Relaxed surfaces of AgInZnTe3 (C2221)

Miller indices refer to the conventional cell with roughly a = 18.9 Å, b = 6.3 Å, c = 6.3 Å. A slab's termination, or an adsorbate's site, needn't be the most stable one. Unless it was free, the lattice is the bulk crystal's, which may come from another functional.

A (310) slab (6 Ag, 6 In, 18 Te and 6 Zn atoms), relaxed in r2SCAN+rVV10:
36
Lattice="6.3056 0 0 0 13.4243 0 0 0 25.8027" pbc="T T F"
Te 1.557 1.114 6.731
Te 1.634 9.854 7.105
Te 1.468 5.629 7.38
Ag 2.682 12.306 7.804
In 2.682 3.203 7.995
Zn 2.796 7.774 8.085
Ag 0.463 1.176 9.243
In 0.116 10.081 9.403
Te 4.89 12.436 9.433
Zn 6.293 5.504 9.566
Te 4.855 7.717 9.628
Te 4.826 3.287 9.752
Te 1.625 5.431 11.696
In 3.286 12.312 11.736
Te 1.665 1.198 11.753
Ag 3.124 7.742 11.788
Te 1.621 10.053 11.788
Zn 3.251 3.324 11.916
Zn 0.099 1.089 13.887
Te 4.818 3.215 14.05
Te 4.774 7.784 14.015
Ag 6.277 10.096 14.015
In 0.133 5.526 14.066
Te 4.778 12.406 14.106
Te 1.674 1.126 16.05
Te 1.702 10.121 16.175
Zn 3.141 12.333 16.236
Te 1.737 5.402 16.369
In 3.268 7.756 16.4
Ag 3.616 3.237 16.56
Zn 5.949 10.064 17.718
In 5.835 1.21 17.808
Ag 5.834 5.531 17.999
Te 4.621 12.209 18.423
Te 4.787 7.984 18.698
Te 4.709 3.299 19.072

A (310) slab (6 Ag, 6 In, 18 Te and 6 Zn atoms), relaxed in r2SCAN+rVV10:
36
Lattice="6.3056 0 0 0 13.4243 0 0 0 25.7638" pbc="T T F"
Te 4.993 7.605 6.851
Te 4.644 12.215 7.141
Te 4.51 3.439 7.161
Ag 5.799 1.171 7.904
Zn 5.941 5.412 7.916
In 5.961 9.911 7.933
Ag 3.435 7.696 9.114
Zn 3.306 3.319 9.443
Te 1.706 5.504 9.493
In 3.183 12.397 9.527
Te 1.6 1.248 9.636
Te 1.796 9.931 9.659
Te 4.778 7.795 11.612
Te 4.796 3.223 11.679
Zn 0.067 1.088 11.803
In 0.108 5.519 11.803
Ag 0.048 10.057 11.838
Te 4.804 12.351 11.831
Te 1.651 1.004 13.933
Ag 3.201 3.298 13.925
In 3.261 7.836 13.961
Zn 3.22 12.267 13.961
Te 1.643 10.132 14.084
Te 1.625 5.56 14.152
Te 4.949 3.424 16.105
Te 4.753 12.107 16.128
In 0.03 0.958 16.236
Te 4.859 7.851 16.271
Zn 0.153 10.036 16.321
Ag 0.282 5.658 16.65
In 2.808 3.444 17.831
Zn 2.789 7.943 17.848
Ag 2.646 12.184 17.86
Te 1.491 1.14 18.623
Te 1.357 9.916 18.603
Te 1.84 5.75 18.913

A (011) slab (10 Ag, 10 In, 30 Te and 10 Zn atoms), relaxed in r2SCAN+rVV10:
60
Lattice="8.9374 0 0 0 18.9685 0 0 0 23.4392" pbc="T T F"
Te 6.671 -0.002 6.621
Te 2.19 12.932 6.732
Te 6.654 6.109 7.158
Te 2.186 6.176 7.249
Te 6.686 12.771 7.222
Te 2.223 18.82 7.175
In 8.792 1.137 7.821
Zn 0.097 13.907 7.849
Zn 4.312 13.861 7.828
Ag 4.563 1.142 7.853
In 4.465 7.482 7.997
Ag 8.836 7.473 7.957
Ag 2.162 11.641 9.138
Ag 6.672 17.769 9.079
Zn 6.663 4.815 9.442
Te 4.436 3.331 9.468
Te 8.884 3.331 9.502
Zn 2.199 4.808 9.473
Te 0.094 9.692 9.475
In 6.684 11.2 9.541
Te 4.59 15.818 9.511
In 2.248 17.336 9.535
Te 4.276 9.736 9.567
Te 8.802 15.85 9.555
Te 6.68 0.013 11.607
Te 2.21 12.895 11.625
In 4.429 1.685 11.72
Ag 8.898 1.673 11.72
Te 2.195 6.256 11.738
Te 6.663 6.256 11.702
Ag 4.429 7.929 11.72
In 8.898 7.987 11.72
Zn 8.898 14.348 11.72
Zn 4.429 14.38 11.72
Te 2.178 0.013 11.832
Te 6.648 12.895 11.815
Te 8.911 3.331 13.937
Te 4.582 9.736 13.873
In 2.174 11.2 13.898
Te 4.268 15.818 13.929
Te 0.056 15.85 13.884
In 6.61 17.336 13.904
Te 4.422 3.331 13.971
Zn 2.195 4.815 13.997
Zn 6.659 4.808 13.967
Te 8.764 9.692 13.964
Ag 6.696 11.641 14.302
Ag 2.186 17.769 14.361
In 4.393 7.482 15.442
Ag 0.022 7.473 15.482
In 0.066 1.137 15.618
Ag 4.294 1.142 15.586
Zn 4.546 13.861 15.611
Zn 8.761 13.907 15.59
Te 6.672 6.176 16.19
Te 2.172 12.771 16.218
Te 2.203 6.109 16.281
Te 6.635 18.82 16.264
Te 6.668 12.932 16.707
Te 2.187 -0.002 16.819

A (100) slab (4 Ag, 4 In, 12 Te and 4 Zn atoms), relaxed in r2SCAN+rVV10:
24
Lattice="6.3056 0 0 0 6.3337 0 0 0 33.3165" pbc="T T F"
Te 1.348 1.673 8.537
Te 4.958 4.661 8.537
Zn 3.153 0 8.655
Ag 3.153 3.167 10.056
In 0 0 10.372
Te 4.673 1.677 11.904
Te 1.633 4.656 11.904
In 3.153 0 13.549
Ag 0 3.167 13.57
Te 1.565 1.599 15.214
Te 4.74 4.735 15.214
Zn 0 0 16.653
Zn 3.153 3.167 16.664
Te 4.718 1.568 18.103
Te 1.588 4.765 18.103
Ag 3.153 0 19.747
In 0 3.167 19.767
Te 1.52 1.49 21.412
Te 4.786 4.844 21.412
In 3.153 3.167 22.945
Ag 0 0 23.26
Zn 0 3.167 24.662
Te 4.501 1.494 24.78
Te 1.805 4.84 24.78

A (201) slab (4 Ag, 4 In, 12 Te and 4 Zn atoms), relaxed in r2SCAN+rVV10 with the first 10 atoms held:
24
Lattice="6.3337 0 0 -3.1669 11.3891 0 0 0 24.4688" pbc="T T F"
Te 1.511 2.618 10.2
In 3.167 4.832 10.621
Te 1.57 7.106 10.989
Zn 3.167 9.164 11.527
Te 1.597 11.253 12.018
Ag 0 2.079 12.451
Te 4.823 4.364 12.825
Ag 0 6.648 13.199
Te -1.57 8.864 13.632
Zn 0 10.953 14.124
Te 4.23 0.931 7.157
Ag 2.984 10.803 8.019
Te 4.602 5.316 8.265
Ag -0.575 2.792 8.446
Zn -0.445 7.157 9.389
Te -1.564 9.537 9.464
In 3.27 0.469 9.7
Te 1.688 1.672 14.583
In 3.223 4.019 15.137
In 2.604 8.373 15.273
Te 1.29 6.027 15.7
Zn 5.888 1.452 16.016
Te 1.39 10.605 16.351
Te 5.005 3.531 17.153

A (301) slab (10 Ag, 10 In, 30 Te and 10 Zn atoms), relaxed in r2SCAN+rVV10 with the first 12 atoms held:
60
Lattice="6.3337 0 0 0 26.789 0 0 0 23.5408" pbc="T T F"
Ag 3.167 5.617 11.69
Te 1.597 7.874 11.68
In 3.167 18.951 11.749
Te 1.57 21.253 11.665
Te 1.656 3.303 11.77
Zn 3.167 10.019 11.752
In 3.167 14.444 11.791
Te 1.511 16.698 11.77
Zn 3.167 23.376 11.789
Ag 3.167 0.99 11.851
Te 1.57 12.142 11.876
Te 1.597 25.521 11.861
Te 1.521 12.267 6.891
Te 1.607 16.843 6.918
Te 1.376 25.568 7.011
Te 1.546 3.51 7.116
Te 1.278 20.978 7.211
Te 1.387 7.729 7.298
Ag 2.611 1.061 7.77
In 2.745 14.581 7.855
Ag 2.574 23.291 7.883
Zn 2.749 5.571 8.013
In 2.7 10.024 8
Zn 2.668 19.009 7.976
Ag 0.167 16.755 9.29
In 0.069 3.211 9.448
Ag 0.318 12.164 9.412
Zn 6.298 21.244 9.413
In 0.088 25.562 9.399
Te 4.7 1.015 9.537
Te 4.826 5.606 9.502
Te 4.895 14.423 9.549
Te 4.796 18.975 9.484
Zn 6.328 7.745 9.589
Te 4.688 23.318 9.631
Te 4.852 10.001 9.674
Te 4.688 10.077 13.91
Te 4.852 23.394 13.867
Te 4.826 1 14.039
Te 4.7 5.591 14.004
Te 4.895 18.972 13.992
Zn 6.328 25.65 13.952
In 0.069 3.395 14.093
In 0.088 7.833 14.142
Zn 6.298 12.152 14.128
Te 4.796 14.42 14.057
Ag 0.318 21.231 14.129
Ag 0.167 16.641 14.251
Zn 2.749 1.036 15.528
In 2.7 23.372 15.54
Zn 2.668 14.386 15.565
Ag 2.574 10.104 15.658
In 2.745 18.814 15.686
Ag 2.611 5.545 15.771
Te 1.387 25.666 16.243
Te 1.278 12.418 16.33
Te 1.546 3.096 16.425
Te 1.376 7.827 16.53
Te 1.607 16.553 16.623
Te 1.521 21.128 16.65

A (110) slab (4 Ag, 4 In, 12 Te and 4 Zn atoms), relaxed in r2SCAN+rVV10:
24
Lattice="6.3056 0 0 0 9.999 0 0 0 25.5281" pbc="T T F"
Te 1.665 4.45 7.087
Te 4.446 7.321 7.965
Ag 6.205 9.215 8.328
Zn 2.884 3.08 8.786
In 0.087 5.538 9.032
Te 1.761 0.716 9.396
In 3.25 8.438 10.25
Te 4.942 3.411 10.282
Zn 0.058 1.394 11.335
Te 1.46 6.554 11.296
Ag 3.122 4.498 12.032
Te 4.79 9.533 12.329
Te 1.637 2.441 13.199
Ag 6.275 7.476 13.496
Zn 3.211 0.581 14.193
Te 4.613 5.42 14.232
Te 1.789 8.563 15.246
In 0.097 3.536 15.278
Te 4.914 1.259 16.132
In 3.24 6.436 16.496
Zn 6.037 8.894 16.742
Ag 3.052 2.758 17.2
Te 1.293 4.653 17.563
Te 4.818 7.524 18.441
